Relaxed structures: amorphous C40N25B22Si13 at 3.021 g/cm³

A learned potential made each cell by melting and quenching, and DFT then relaxed it at 0 K.

A cell of the glass, at a fixed density (B22C39N24Si13), relaxed in r2SCAN+rVV10:
98
Lattice="9.1802 0 0 0 9.1802 0 0 0 9.1802" pbc="T T T"
N 8.997 8.025 0.337
N 8.629 3.522 0.368
B 9.066 6.645 0.465
Si 6.289 5.041 0.555
N 5.831 3.337 0.701
C 2.454 0.496 0.752
C 2.791 2.08 0.75
C 1.628 4.7 0.91
B 4.048 7.109 0.915
N 0.979 5.943 1.174
B 4.839 0.042 1.273
C 1.181 0.74 1.496
C 3.422 8.66 1.533
B 0.034 8.946 1.52
C 7.726 0.329 1.65
B 8.378 3.507 1.749
C 5.203 6.212 1.663
B 5.075 3.308 1.875
C 2.417 2.672 2.058
C 2.009 4.046 2.066
C 1.123 1.896 2.224
C 6.215 7.197 2.201
N 7.413 4.487 2.29
C 5.738 8.603 2.436
B 1.292 6.175 2.53
N 4.828 2.057 2.588
B 4.809 4.879 2.625
C 7.496 7.016 2.649
C 9.077 2.53 2.651
C 6.929 0.291 2.794
B 8.153 8.377 3.013
B 7.96 5.643 3.057
C 3.341 8.704 3.117
C 1.875 4.907 3.219
C 0.456 8.568 3.246
B 3.494 2.317 3.273
B 6.734 3.864 3.521
C 1.181 7.317 3.549
C 2.658 7.475 3.612
B 1.228 0.695 3.743
C 4.786 8.499 3.661
C 2.771 0.74 3.845
Si 6.014 1.592 3.752
C 3.216 5.098 3.813
C 8.669 2.308 3.924
C 3.99 3.948 3.958
C 5.411 4.501 4.049
C 3.564 6.507 4.006
C 7.41 2.8 4.332
C 4.803 7.175 4.308
C 8.707 5.462 4.37
B 1.007 4.94 4.594
N 5.13 0.375 4.651
C 0.617 6.508 4.724
C 0.288 1.485 4.809
C 5.818 6.739 5.129
C 5.715 5.325 5.25
Si 3.584 0.613 5.483
C 6.667 2.136 5.47
N 7.523 8.806 5.523
B 8.806 0.317 5.664
B 7.106 7.457 5.711
B 6.349 0.546 5.752
N 1.33 4.176 5.855
Si 7.919 4.911 5.933
Si 1.362 2.467 5.955
N 3.046 2.105 6.082
B 6.028 3.083 6.382
C 6.084 4.637 6.423
Si 0.41 7.211 6.369
N 7.956 6.578 6.624
N 0.575 8.881 6.601
N 3.841 8.549 6.709
N 3.652 4.771 7.099
Si 1.986 4.999 7.216
Si 3.737 3.03 7.324
N 8.393 3.994 7.317
N 1.599 6.627 7.393
N 0.879 1.899 7.524
N 5.29 2.528 7.458
Si 5.383 8.989 7.482
B 1.191 0.501 7.653
C 5.927 5.434 7.751
B 4.451 5.682 7.893
B 7.048 6.552 7.92
Si 2.803 7.78 7.85
Si 8.685 2.499 8.169
N 6.522 7.893 8.23
N 7.534 1.329 8.442
B 8.338 4.558 8.617
N 2.103 9.142 8.617
N 3.827 6.757 8.75
Si 5.985 1.996 8.868
C 2.777 2.942 8.863
C 2.025 4.163 8.896
N 5.114 0.589 9.15
N 7.935 5.879 9.055
Si 7.539 8.89 9.13

A cell of the glass, at a fixed density (B22C41N26Si13), relaxed in r2SCAN+rVV10:
102
Lattice="9.2919 0 0 0 9.2919 0 0 0 9.2919" pbc="T T T"
B 8.742 1.319 0.168
C 0.328 3.704 0.164
N 0.131 7.477 0.405
B 8.15 8.087 0.362
N 4.879 3.405 0.457
N 6.867 7.432 0.696
C 2.749 5.071 0.923
N 4.911 9.2 0.942
N 2.198 0.318 1.148
B 4.019 6.113 1.313
C 0.875 3.597 1.468
Si 6.833 5.803 1.535
B 6.096 8.441 1.471
N 9.197 1.061 1.59
Si 1.286 7.737 1.585
B 3.502 8.923 1.682
Si 5.697 2.751 1.779
C 2.054 4.262 1.835
C 3.085 7.361 1.84
B 1.237 1.033 2.041
B 5.301 0.859 2.227
N 7.359 2.876 2.25
N 5.289 5.927 2.283
N 8.246 5.522 2.519
Si 7.817 1.189 2.595
Si 8.762 3.898 2.557
C 6.531 9.246 2.678
N 4.058 0.461 3.03
B 2.881 4.319 3.134
N 0.562 7.868 3.164
B 2.83 6.921 3.285
N 1.597 1.16 3.49
N 3.753 3.248 3.501
B 5.76 6.135 3.728
Si 8.597 6.713 3.82
Si 3.18 1.713 3.991
N 2.685 5.555 3.998
N 6.941 7.1 4.042
N 0.315 3.621 4.072
B 1.46 8.74 4.12
C 4.139 8.885 4.141
N 8.398 1.02 4.196
B 5.04 3.392 4.226
B 6.691 8.541 4.153
C 2.983 8.064 4.3
Si 0.403 2.002 4.528
C 5.686 4.73 4.602
C 5.856 2.258 4.859
Si 1.21 4.825 4.897
C 7.954 9.252 4.948
C 4.93 5.965 5.032
N 0.175 6.066 5.219
C 5.082 8.935 5.157
C 3.477 5.951 5.373
B 5.955 0.854 5.459
C 6.636 4.36 5.601
C 3.123 7.416 5.622
C 1.015 8.808 5.642
N 3.108 1.762 5.684
C 6.739 2.955 5.705
C 8.883 8.574 5.837
N 0.489 1.992 6.199
N 2.083 4.219 6.219
C 5.423 6.675 6.178
B 4.533 7.884 6.26
C 2.042 8.053 6.492
B 3.334 4.885 6.586
C 7.104 5.102 6.627
B 0.387 0.649 6.666
B 3.623 0.929 6.739
Si 1.95 2.641 6.693
C 0.198 6.381 6.725
C 6.87 0.954 6.764
C 7.265 2.285 6.851
C 8.601 7.578 6.901
C 6.454 6.359 7.016
B 7.184 7.704 7.257
C 8.102 4.479 7.41
C 1.417 7.087 7.391
C 2.865 9.019 7.386
N 4.298 4.281 7.55
C 9.225 5.216 7.646
N 4.626 1.428 7.701
C 8.001 3.105 7.786
C 4.068 8.186 7.765
C 6.929 9.208 7.823
C 0.234 0.265 8.189
C 2.453 6.391 8.174
B 0.36 7.937 8.233
N 2.334 2.341 8.331
Si 4.005 2.834 8.395
C 3.69 6.935 8.353
Si 5.204 0.056 8.499
Si 1.926 0.68 8.713
C 0.784 4.784 8.688
C 8.024 0.122 8.847
B 6.142 6.465 8.837
C 8.691 2.766 8.931
B 5.148 4.671 8.88
C 2.027 5.353 9.039
N 4.641 6.285 9.135
N 6.572 5.128 9.267

A cell of the glass, at a fixed density (B22C41N26Si13), relaxed in r2SCAN+rVV10:
102
Lattice="9.2919 0 0 0 9.2919 0 0 0 9.2919" pbc="T T T"
C 3.819 2.847 0.001
B 2.438 9.263 0.195
B 0.124 2.333 0.252
B 7.576 0.765 0.44
C 6.866 4.192 0.51
Si 4.043 7.346 0.673
N 6.34 0.117 0.775
N 8.774 0.089 0.985
C 0.033 4.379 0.98
C 8.076 4.889 1.093
N 2.374 6.943 1.124
C 7.088 6.976 1.058
Si 5.629 1.649 1.201
C 2.329 4.26 1.273
B 0.564 1.268 1.401
C 2.014 0.615 1.512
C 3.505 3.365 1.514
C 6.514 3.226 1.725
C 6.387 8.202 1.657
C 7.846 6.104 1.889
C 1.068 4.539 1.983
B 2.348 5.687 2.017
N 5.008 7.748 2.051
Si 1.917 8.241 2.319
C 4.428 4.273 2.382
Si 3.03 1.787 2.52
N 4.632 1.236 2.628
C 5.747 4.209 2.577
C 9.207 1.772 2.824
N 7.073 8.583 2.786
Si 8.629 9.218 2.773
B 7.664 2.712 2.889
N 0.41 7.893 2.897
C 3.492 5.193 3.009
C 1.008 5.482 3.095
B 9.04 6.502 3.112
B 4.451 8.155 3.317
B 6.805 5.096 3.398
N 3.035 8.075 3.591
N 7.83 4.042 3.665
N 6.937 1.8 3.885
B 0.86 2.148 4.006
Si 5.439 1.161 4.116
B 6.781 8.056 4.093
N 2.312 2.032 4.166
C 3.206 5.235 4.338
C 6.846 6.428 4.368
C 1.741 5.493 4.48
N 5.329 8.632 4.475
C 8.391 6.472 4.679
B 8.608 3.962 4.775
N 8.027 8.856 4.848
Si 2.304 7.349 4.986
Si 7.998 1.271 5.056
N 0.006 2.68 5.192
B 8.951 7.852 5.216
N 4.907 2.053 5.515
C 5.837 6.067 5.523
C 8.825 5.368 5.573
B 4.159 5.603 5.565
C 1 5.243 5.712
N 1.004 8.146 5.741
Si 3.198 2.124 5.758
Si 5.065 7.69 5.985
N 3.522 7.017 6.077
C 6.403 5.093 6.427
N 7.233 1.569 6.513
B 5.994 2.209 6.508
C 7.788 4.924 6.525
N 3.068 0.671 6.744
B 0.337 2.562 6.66
C 4.109 4.593 6.821
C 2.869 3.626 6.931
Si 1.507 9.273 6.939
C 1.559 4.679 6.984
N 0.36 1.214 7.065
C 5.473 4.223 7.126
N 5.584 8.604 7.3
B 8.146 1.067 7.6
C 0.341 3.829 7.602
C 8.246 4.399 7.76
Si 4.426 0.429 7.917
C 5.913 3.065 7.877
N 7.982 8.841 7.854
B 6.78 8.077 7.978
B 3.717 5.531 8.053
C 2.167 5.511 8.188
C 2.915 3.324 8.438
N 1.511 8.559 8.544
C 7.261 3.362 8.561
B 8.304 5.857 8.59
C 4.984 2.096 8.763
N 0.114 6.696 8.902
B 1.545 6.738 8.921
C 6.968 6.681 8.855
C 7.979 2.059 8.958
Si 9.131 8.332 8.978
C 0.673 3.662 9.06
C 2.027 4.227 9.135
N 4.563 5.946 9.125
N 3.776 8.841 9.2
B 5.973 5.542 9.257

A cell of the glass, at a fixed density (B22C39N24Si13), relaxed in r2SCAN+rVV10:
98
Lattice="9.1802 0 0 0 9.1802 0 0 0 9.1802" pbc="T T T"
B 2.203 2.667 0.02
C 8.854 2.47 0.226
C 6.075 3.161 0.169
C 0.54 4.731 0.331
C 6.818 4.331 0.38
C 7.951 1.362 0.499
C 6.437 1.805 0.624
C 8.862 5.823 0.551
C 0.156 8.755 0.625
C 1.506 8.892 0.552
N 4.127 0.309 0.881
C 9.128 3.571 1.222
N 2.021 2.288 1.435
N 6.854 8.056 1.423
C 7.799 4.245 1.606
N 4.415 6.807 1.561
C 8.167 5.735 1.846
B 5.525 5.87 1.789
Si 5.121 8.348 1.757
B 1.894 8.333 1.881
B 8.278 8.653 1.915
N 1.695 6.912 2.046
C 8.016 1.044 2.058
Si 3.26 1.381 2.111
B 6.878 6.649 2.127
B 6.608 1.662 2.154
B 0.86 2.735 2.403
B 4.225 3.895 2.512
N 2.975 4.613 2.533
N 5.4 4.659 2.515
Si 3.141 6.249 2.481
N 4.384 2.505 2.812
Si 0.36 6.396 2.909
C 8.906 1.682 2.979
C 2.452 0.041 3.082
Si 6.786 3.886 3.199
C 5.766 2.25 3.305
N 8.857 8.003 3.268
N 4.89 8.873 3.406
B 3.552 8.421 3.736
N 1.435 3.229 3.779
B 2.547 4.097 3.823
N 6.475 6.826 3.75
Si 0.937 9.11 4.069
N 3.364 7.031 4.23
Si 5.72 0.788 4.379
B 8.619 1.281 4.433
Si 7.58 7.87 4.441
N 0.957 5.929 4.498
N 7.7 4.33 4.624
N 7.378 0.376 4.822
Si 5.096 6.424 4.781
B 1.24 2.661 5.046
C 3.658 4.133 4.98
B 1.957 6.943 4.965
N 4.772 4.818 5.089
Si 8.753 5.5 5.434
N 9.165 2.083 5.608
C 1.395 8.225 5.647
C 3.607 2.998 5.797
N 8.036 7.074 5.935
N 5.167 0.584 6.011
C 2.406 2.373 5.98
Si 7.943 3.29 5.989
C 5.492 7.106 6.486
Si 4.985 2.24 6.64
B 2.314 9.049 6.602
N 6.704 2.408 6.676
B 0.143 8.002 6.726
Si 6.956 0.627 6.779
N 8.889 4.503 6.785
C 6.895 6.958 6.861
C 2.129 1.371 6.981
B 0.412 1.459 7.11
B 4.848 8.61 7.099
C 4.537 6.335 7.344
C 8.655 0.183 7.38
B 3.13 6.906 7.584
C 3.317 8.426 7.596
C 0.542 6.929 7.818
B 0.386 4.065 7.947
C 1.783 6.322 8.045
C 0.368 2.569 8.233
N 5.906 9.04 8.186
N 2.86 1.573 8.328
C 4.33 1.921 8.297
C 5.017 5.43 8.276
C 7.195 6.727 8.293
C 4.105 4.361 8.607
C 8.619 6.559 8.599
C 4.813 3.193 8.824
C 2.737 4.12 8.754
C 1.749 5.086 8.772
C 6.351 5.476 8.812
C 8.291 0.048 8.866
B 2.851 0.091 8.91
B 6.985 8.237 8.995
B 5.25 0.913 9.086
